Relaxed structures: amorphous Si75B25 oxynitride with 65% N

A learned potential made each cell by melting and quenching, and DFT then relaxed it at 0 K.

A cell of the glass, with its volume free (B10N38O20Si31), relaxed in r2SCAN+rVV10:
99
Lattice="10.6658 0 0 0 10.6658 0 0 0 10.6658" pbc="T T T"
N 3.704 5.25 0.12
N 3.933 0.142 0.273
Si 5.35 1.152 0.341
Si 5.193 6.112 0.368
O 4.74 2.65 0.519
N 6.398 4.882 0.677
N 7.534 2.68 0.927
O 10.088 10.35 0.983
N 2.302 3.527 1.078
O 1.112 5.899 1.184
B 6.611 3.703 1.402
Si 2.564 5.181 1.442
N 4.985 7.32 1.492
O 10.005 7.504 1.503
N 1.707 1.154 1.623
B 1.54 2.562 1.731
Si 2.981 10.651 1.72
N 6.245 0.787 1.79
B 7.479 1.562 1.846
B 0.404 6.779 1.952
Si 0.5 0.028 2.142
N 1.752 9.461 2.202
O 0.538 3.042 2.55
O 5.938 3.522 2.625
O 8.417 1.311 2.778
N 3.257 5.597 2.942
N 4.188 0.041 2.965
B 5.483 0.647 2.988
Si 4.382 6.945 2.954
O 0.839 6.991 3.227
Si 1.644 8.354 3.514
N 10.653 0.421 3.77
B 0.478 3.529 3.819
N 3.338 8.242 3.9
Si 9.419 1.563 4.023
Si 5.686 3.032 4.118
N 5.896 1.327 4.299
N 9.848 3.239 4.376
Si 3.724 9.961 4.433
O 1.588 4.017 4.475
Si 2.934 4.932 4.512
N 5.299 6.661 4.469
O 0.801 9.007 4.729
N 4.488 4.037 4.908
O 6.968 3.957 4.903
B 0.809 10.435 4.893
O 7.47 9.78 4.996
N 2.469 0.222 5.084
Si 5.702 5.217 5.3
Si 4.122 7.544 5.443
Si 7.015 0.675 5.497
N 8.388 1.657 5.461
Si 8.604 3.359 5.516
O 8.253 7.009 5.475
N 2.762 6.261 5.597
N 4.695 9.248 5.633
Si 7.964 8.559 5.935
N 0.416 0.191 6.35
Si 1.959 0.816 6.545
Si 8.04 5.9 6.718
N 8.834 4.415 6.789
N 6.33 5.652 6.805
N 6.332 0.444 7.031
O 2.26 2.37 6.995
N 9.133 9.013 7.079
Si 5.481 9.583 7.075
Si 2.466 6.859 7.158
N 4.152 7.359 7.305
Si 0.088 9.501 7.299
N 1.373 8.207 7.417
N 6.713 8.334 7.362
Si 5.651 6.826 7.875
O 8.466 6.67 8.1
O 2.661 0.625 8.344
B 2.71 2.086 8.254
B 9.12 4.117 8.3
O 2.065 5.754 8.297
B 5.929 0.554 8.442
Si 8.234 8.308 8.37
N 4.951 10.063 8.591
N 10.402 4.33 8.757
Si 0.615 5.618 8.994
N 0.244 9.844 9.01
O 3.156 2.94 9.148
N 7.914 3.834 9.125
Si 1.197 8.45 9.131
Si 3.535 10.158 9.447
N 6.031 6.379 9.459
N 8.972 1.14 9.593
N 6.266 1.339 9.557
N 0.271 7.117 9.699
O 2.668 8.82 9.732
Si 7.808 2.253 9.905
N 8.657 8.765 9.946
Si 7.335 5.235 9.982
Si 9.612 10.388 10.054
Si 3.549 3.544 10.61
O 8.609 6.056 10.574
Si 9.478 7.386 10.633

A cell of the glass, with its volume free (B11N39O22Si32), relaxed in r2SCAN+rVV10:
104
Lattice="10.5816 0 0 0 10.5816 0 0 0 10.5816" pbc="T T T"
N 5.756 10.244 0.012
O 2.583 5.954 0.06
N 9.482 7.187 0.167
Si 7.683 7.189 0.369
Si 10.47 8.578 0.431
N 7.255 5.482 0.486
B 9.777 0.081 0.737
Si 2.809 9.409 0.678
N 9.39 1.455 0.948
N 1.558 8.268 0.911
N 4.044 8.29 1.11
N 3.358 0.378 1.187
Si 2.907 7.031 1.192
Si 5.545 9.085 1.385
N 6.882 8.035 1.638
N 9.679 9.488 1.636
O 3.329 3.163 1.666
O 9.158 4.472 2.027
Si 7.622 4.915 2.042
O 1.282 4.579 2.145
Si 3.377 1.671 2.325
O 3.434 5.977 2.318
O 6.543 3.753 2.393
Si 2.869 4.458 2.551
Si 9.088 1.441 2.711
B 6.349 2.509 2.835
Si 10.477 4.155 2.875
N 5.45 9.763 2.966
N 7.327 1.476 3.12
O 7.651 6.09 3.143
N 10.271 2.552 3.164
O 2.133 1.375 3.31
N 4.939 1.978 3.306
Si 7.202 7.638 3.29
Si 9.735 9.213 3.31
O 0.078 7.909 3.709
N 9.991 0.251 3.761
Si 5.979 0.576 3.816
O 8.288 8.699 3.845
Si 0.644 1.442 4.033
N 3.439 4.048 4.147
N 10.572 4.896 4.361
B 4.573 3.147 4.474
Si 5.065 8.969 4.475
N 2.086 6.506 4.636
Si 0.408 6.568 4.61
N 6.083 7.587 4.618
N 3.419 8.702 4.873
B 3.133 7.301 5.199
N 5.621 10.402 5.318
Si 2.902 5.147 5.377
O 1.866 0.082 5.511
N 5.385 3.193 5.546
N 0.642 2.232 5.553
Si 0.353 3.902 5.783
O 7.881 5.77 5.836
B 2.842 9.738 5.769
N 3.925 6.37 6.038
N 10.207 6.525 6.132
Si 6.858 7.014 6.078
O 7.887 2.01 6.326
B 9.136 5.487 6.298
O 1.796 4.465 6.353
Si 1.237 1.145 6.697
Si 6.344 2.596 6.73
O 7.693 8.292 6.679
N 9.577 4.181 6.811
Si 5.117 10.546 6.947
N 3.521 9.939 7.036
N 0.094 0.119 7.412
B 4.524 6.647 7.358
N 1.491 8.467 7.371
O 5.552 1.389 7.506
Si 8.578 2.946 7.517
N 5.948 6.618 7.499
Si 0.307 7.212 7.483
B 0.317 9.326 7.51
B 8.465 8.897 7.61
O 2.077 1.954 7.775
O 7.064 3.526 7.929
N 9.802 8.463 7.864
O 5.596 9.435 8.028
Si 3.005 8.747 8.16
N 3.517 7.069 8.398
N 8.06 10.054 8.438
B 6.942 6.784 8.612
Si 9.553 0.3 8.715
N 9.321 1.995 8.786
O 2.787 4.309 8.757
N 8.129 5.875 8.801
N 0.7 6.173 8.77
Si 2.413 5.842 9.054
Si 2.497 2.735 9.156
Si 6.635 9.519 9.245
Si 9.804 5.899 9.589
N 6.883 7.844 9.587
O 3.055 9.68 9.6
N 3.925 2.05 9.655
B 8.003 4.941 9.93
O 1.071 2.716 10.093
N 9.352 4.288 10.062
N 10.338 10.136 10.093
Si 10.001 2.683 10.214
Si 4.307 0.655 10.312

A cell of the glass, with its volume free (B10N38O20Si31), relaxed in r2SCAN+rVV10:
99
Lattice="10.6603 0 0 0 10.6603 0 0 0 10.6603" pbc="T T T"
O 4.785 2.513 0.022
Si 2.067 7.707 0.02
Si 5.225 0.96 0.176
B 10.076 10.432 0.214
N 1.132 3.291 0.345
Si 2.083 4.689 0.266
O 3.796 0.144 0.364
N 10.427 0.923 0.604
N 9.057 3.366 0.61
N 9.868 6.688 0.712
Si 8.958 5.153 0.899
B 5.981 8.566 0.945
O 3.536 4.573 0.974
O 1.777 6.28 1.032
O 2.054 8.947 1.106
Si 10.486 2.486 1.205
O 7.011 7.848 1.339
Si 4.551 3.39 1.364
N 4.582 8.422 1.39
Si 3.478 9.716 1.565
O 5.904 0.78 1.697
O 5.976 3.859 1.888
Si 0.257 6.322 1.975
N 7.884 5.646 2.11
N 10.369 4.821 2.353
O 4.047 2.446 2.605
Si 7.049 6.943 2.708
Si 6.998 4.512 2.944
Si 4.999 1.163 3.016
N 10.648 2.257 2.98
N 3.695 10.564 3.081
O 0.507 7.375 3.154
N 8.126 3.408 3.547
Si 9.887 3.77 3.598
O 7.312 8.216 3.65
N 6.174 5.806 3.813
Si 10.513 0.775 3.947
N 9.86 9.692 3.957
N 5.995 1.507 4.431
Si 10.459 8.117 4.431
Si 7.658 2.179 4.621
Si 2.923 10.617 4.581
N 8.942 1.062 4.671
B 8.782 10.298 4.732
N 1.287 0.29 4.918
N 10.178 4.445 5.181
N 3.72 6.317 5.157
N 9.177 7.197 5.232
Si 7.673 8.085 5.216
B 2.973 5.155 5.311
Si 5.505 6.08 5.358
O 3.404 9.031 5.449
N 1.103 8.23 5.541
N 2.067 4.287 5.558
N 4.051 0.594 5.748
B 5.331 1.228 5.717
N 7.876 9.703 5.665
Si 2.638 7.555 5.834
B 0.758 4.689 5.913
O 7.577 3.001 6.003
N 6.297 7.47 6.033
Si 9.513 5.757 6.163
O 5.703 4.777 6.37
Si 0.821 9.811 6.376
Si 3.759 9.977 6.865
O 5.798 1.429 6.994
Si 7.098 4.114 7.035
N 0.389 5.701 6.978
N 8.189 5.418 7.2
N 10.123 9.833 7.234
Si 8.502 10.1 7.248
N 2.699 7.163 7.523
N 2.177 10.264 7.482
Si 6.136 8.102 7.626
O 8.283 0.964 7.771
N 4.567 8.82 7.793
B 1.867 0.849 8.04
Si 6.87 1.593 8.215
N 7.209 9.328 8.156
Si 1.374 6.264 8.266
N 1.65 2.034 8.448
B 3.565 7.876 8.371
N 7.18 3.224 8.555
O 6.35 6.813 8.618
Si 7.885 6.224 8.713
O 10.008 3.401 8.78
O 8.984 7.412 8.81
Si 0.922 3.298 9.238
N 1.796 4.884 9.228
B 6.518 9.869 9.302
N 0.908 7.53 9.448
N 6.296 0.62 9.542
Si 8.583 3.618 9.605
N 3.538 7.754 9.812
N 8.152 5.214 9.988
Si 9.979 7.708 10.034
N 5.804 9.037 10.253
B 4.57 8.393 10.534
O 9.692 9.251 10.502

A cell of the glass, with its volume free (B10N38O20Si31), relaxed in r2SCAN+rVV10:
99
Lattice="10.6448 0 0 0 10.6448 0 0 0 10.6448" pbc="T T T"
O 9.309 6.649 0.138
Si 2.376 8.516 0.068
O 4.04 1.114 0.268
O 0.7 2.292 0.336
B 7.904 0.986 0.424
B 4.681 2.305 0.509
Si 9.951 5.21 0.496
N 7.811 10.175 0.729
N 0.868 5.431 1.044
N 8.691 1.853 1.288
O 8.829 4.626 1.535
N 5.019 6.736 1.499
Si 5.824 8.268 1.488
Si 10.448 1.672 1.586
Si 0.616 9.39 1.552
O 4.844 2.613 1.849
N 2.218 8.71 1.838
N 0.458 0.271 2.032
O 4.794 9.419 2.005
N 9.916 8.521 2.218
Si 8.418 9.404 2.154
Si 8.638 3.221 2.336
N 7.267 8.123 2.337
Si 1.618 5.764 2.386
N 10.25 2.808 2.926
N 3.151 5.113 2.871
Si 3.436 9.182 2.918
Si 4.394 6.347 2.978
Si 5.724 2.479 3.173
N 7.201 3.414 3.337
O 8.235 10.304 3.546
N 5.739 0.778 3.59
Si 10.213 7.665 3.62
N 0.817 6.476 3.701
Si 7.193 7.503 3.9
N 3.873 7.769 3.853
N 3.251 10.547 4.003
N 5.923 6.203 4.087
B 4.503 0.547 4.298
N 4.912 3.582 4.32
Si 3.248 3.988 4.26
N 2.182 2.587 4.42
Si 0.414 2.794 4.391
Si 6.896 10.445 4.441
Si 6.377 4.497 4.496
N 8.748 7.206 4.462
N 6.356 8.783 4.829
O 10.452 8.703 4.917
O 0.1 4.237 5.08
Si 5.019 7.733 5.133
Si 2.635 1.081 5.239
Si 0.963 5.579 5.172
O 10.598 1.724 5.509
N 2.639 5.141 5.454
B 9.331 8.135 5.484
N 4.313 1.181 5.624
N 7.05 0.784 5.874
O 6.951 4.498 5.985
O 0.344 6.458 6.325
Si 5.615 1.271 6.597
Si 3.329 6.12 6.638
N 4.517 7.204 6.599
O 1.969 0.727 6.684
B 8.161 1.228 6.719
N 8.963 8.121 6.855
N 8.59 2.601 7.037
Si 10.132 1.804 7.095
N 9.197 0.324 7.225
Si 7.804 4.114 7.362
Si 9.784 6.665 7.403
O 8.85 5.362 7.489
B 1.874 1.361 7.937
O 2.508 5.799 7.936
Si 8.602 9.477 7.858
N 5.774 1.547 8.172
N 0.743 2.255 8.194
N 6.975 9.898 8.445
N 6.792 3.908 8.702
O 0.064 6.951 8.686
B 6.678 0.6 8.821
O 2.805 1.161 8.888
B 6.374 2.531 9.289
N 8.88 8.744 9.378
B 5.621 4.293 9.487
N 4.756 5.449 9.496
Si 3 5.512 9.462
Si 0.795 3.253 9.691
O 2.222 4.097 9.72
O 10.14 4.241 9.798
B 3.339 0.468 9.946
N 7.217 1.396 9.883
Si 10.117 7.784 9.946
Si 7.339 9.151 9.97
O 3.178 9.759 10.031
N 5.305 3.1 10.178
N 3.115 7.086 10.205
Si 4.841 6.861 10.425
N 6.024 8.158 10.428
N 0.703 8.743 10.561

A cell of the glass, with its volume free (B11N37O21Si30), relaxed in r2SCAN+rVV10:
99
Lattice="10.4941 0 0 0 10.4941 0 0 0 10.4941" pbc="T T T"
O 8.153 2.373 0.091
O 5.999 3.078 0.056
B 0.256 4.978 0.085
N 10.434 1.173 0.332
Si 9.71 2.673 0.418
N 1.674 5.333 0.388
Si 2.13 9.275 0.555
N 9.667 5.651 0.76
N 6.898 5.849 0.979
Si 4.886 9.373 1.513
O 0.76 9.48 1.49
Si 10.165 0.167 1.646
B 5.849 6.619 1.57
B 1.758 6.071 1.663
B 9.939 6.752 1.701
N 3.215 8.977 1.814
B 6.352 4.88 1.947
N 0.788 7.083 2.002
N 5.77 7.978 2.013
N 8.558 10.072 1.95
O 9.66 2.914 2.083
O 5.16 5.566 2.211
O 8.85 7.361 2.293
N 5.455 0.245 2.561
O 6.874 3.859 2.648
N 2.738 6.256 2.748
Si 2.154 7.938 2.844
Si 7.257 0.217 2.966
B 9.439 1.923 3.046
Si 8.651 8.75 3.087
N 0.074 0.937 3.169
N 8.055 1.697 3.601
Si 6.171 7.883 3.77
N 7.186 9.21 3.89
Si 4.665 0.893 3.994
Si 6.974 2.991 4.063
O 3.255 1.814 4.237
Si 2.773 5.427 4.224
N 1.777 8.83 4.279
N 9.694 9.019 4.333
Si 0.491 10.168 4.282
N 4.274 4.592 4.417
N 6.909 6.449 4.445
O 1.593 4.276 4.519
N 5.587 2.189 4.592
O 4.774 7.815 4.583
O 9.568 4.85 4.786
Si 4.115 3.021 5.038
Si 5.724 5.291 5.097
O 4.542 10.311 5.205
Si 8.16 5.518 5.34
B 1.576 7.752 5.315
N 7.052 4.167 5.355
N 2.585 6.675 5.415
Si 0.328 4.069 5.554
N 0.217 0.043 5.948
Si 4.072 7.287 5.964
Si 9.847 8.984 6.021
N 0.459 7.672 6.192
N 0.002 2.605 6.46
N 5.017 5.967 6.555
B 10.437 1.19 6.748
N 3.732 3.371 6.723
N 8.611 6.327 6.821
Si 4.361 10.078 6.782
O 3.898 8.525 6.974
N 0.554 4.856 7.068
Si 10.41 6.403 7.225
N 8.697 8.941 7.277
Si 4.184 4.887 7.597
O 5.759 10.349 7.615
N 3.291 0.518 7.68
Si 3.214 2.214 7.864
Si 7.887 7.497 7.885
Si 0.376 3.434 8.061
N 10.062 0.957 8.185
O 6.387 8.021 8.323
O 1.741 2.601 8.433
O 3.016 5.73 8.39
Si 9.11 9.997 8.561
O 5.086 4.357 8.826
N 0.449 6.801 8.779
Si 6.231 9.544 8.958
N 4.16 2.16 9.313
B 0.715 8.12 9.316
O 8.336 7.026 9.383
N 10.484 9.337 9.368
O 7.705 10.115 9.393
Si 0.695 0.467 9.481
Si 3.828 0.479 9.458
O 7.751 4.445 9.529
Si 1.994 6.341 9.491
B 5.044 3.217 9.59
N 10.389 3.79 9.75
N 2.05 8.002 9.937
N 2.295 0.2 10.125
B 7.294 3.329 10.193
N 5.004 9.848 10.201
Si 8.171 5.773 10.389

A cell of the glass, with its volume free (B10N38O20Si31), relaxed in r2SCAN+rVV10:
99
Lattice="10.5238 0 0 0 10.5238 0 0 0 10.5238" pbc="T T T"
Si 7.398 5.56 0.011
B 9.046 1.03 0.139
Si 3.652 1.917 0.215
N 2.572 3.073 0.197
N 8.996 5.187 0.418
N 7.58 1.372 0.463
Si 3.905 6.976 0.647
O 5.134 2.245 0.748
N 10.131 7.611 0.656
N 10.057 0.7 0.984
N 2.344 7.517 1.152
O 6.635 4.906 1.273
B 0.574 0.146 1.547
Si 6.266 1.31 1.527
N 5.471 10.263 1.6
Si 9.558 6.288 1.679
N 4.786 6.287 1.96
B 5.629 5.136 2.12
N 1.642 10.122 2.13
Si 2.046 8.585 2.549
O 8.456 7.078 2.637
O 10.457 5.37 2.663
O 6.368 1.908 3.024
Si 4.927 9.49 3.083
O 5.488 4.329 3.229
N 3.636 8.329 3.199
Si 3.985 6.613 3.407
O 2.845 5.382 3.561
O 1.06 7.921 3.746
N 6.251 8.592 3.696
Si 7.9 8.085 3.763
N 3.698 2.498 3.86
Si 5.392 2.872 3.907
Si 10.398 4.596 4.11
O 8.798 9.39 4.094
N 1.105 3.356 4.319
Si 2.724 3.904 4.312
N 4.488 0.13 4.364
N 8.939 3.838 4.422
O 10.462 0.794 4.466
B 3.451 1.203 4.495
B 8.484 2.653 4.612
N 4.922 6.365 4.831
O 8.079 1.432 4.865
Si 9.111 0.134 5.035
Si 5.994 7.622 5.112
Si 0.855 1.899 5.206
O 0.336 5.779 5.156
Si 1.055 7.231 5.22
O 7.585 7.229 5.17
N 2.34 1.028 5.455
O 5.79 2.854 5.509
B 5.145 10.205 5.55
N 3.218 4.348 5.905
N 2.615 7.212 5.929
Si 3.797 5.932 6.05
N 5.145 8.784 6.191
O 0.198 8.015 6.391
N 5.862 0.43 6.515
N 9.179 10.321 6.706
N 0.089 2.122 6.784
Si 5.526 2.037 6.931
Si 3.652 8.134 6.944
Si 2.652 0.62 7.131
Si 3.403 3.543 7.401
O 7.372 8.762 7.364
N 3.803 1.887 7.455
N 4.43 6.699 7.517
B 10.309 3.173 7.607
B 8.612 9.308 7.554
Si 6.062 9.656 7.592
N 3.174 9.546 7.718
Si 10.121 0.716 7.862
N 4.892 4.135 7.924
Si 0.016 7.783 7.985
N 1.238 0.188 8.134
N 6.57 2.431 8.275
O 2.271 4.162 8.339
B 6.162 3.801 8.532
B 1.889 9.436 8.464
N 9.886 3.81 8.621
Si 4.935 5.636 8.738
N 9.667 6.516 8.684
N 9.382 8.924 8.68
N 1.429 8.137 8.958
N 8.995 1.049 9.137
N 6.571 5.054 9.153
N 6.097 10.285 9.204
Si 7.276 1.218 9.297
Si 10.088 5.114 9.585
Si 8.987 7.673 9.831
Si 2.455 4.544 9.951
N 3.809 5.704 10.023
N 1.106 5.53 10.233
O 3.644 0.357 10.291
O 7.478 7.246 10.336
O 4.614 8.28 10.406
Si 1.169 7.25 10.487
Si 4.977 9.86 10.501
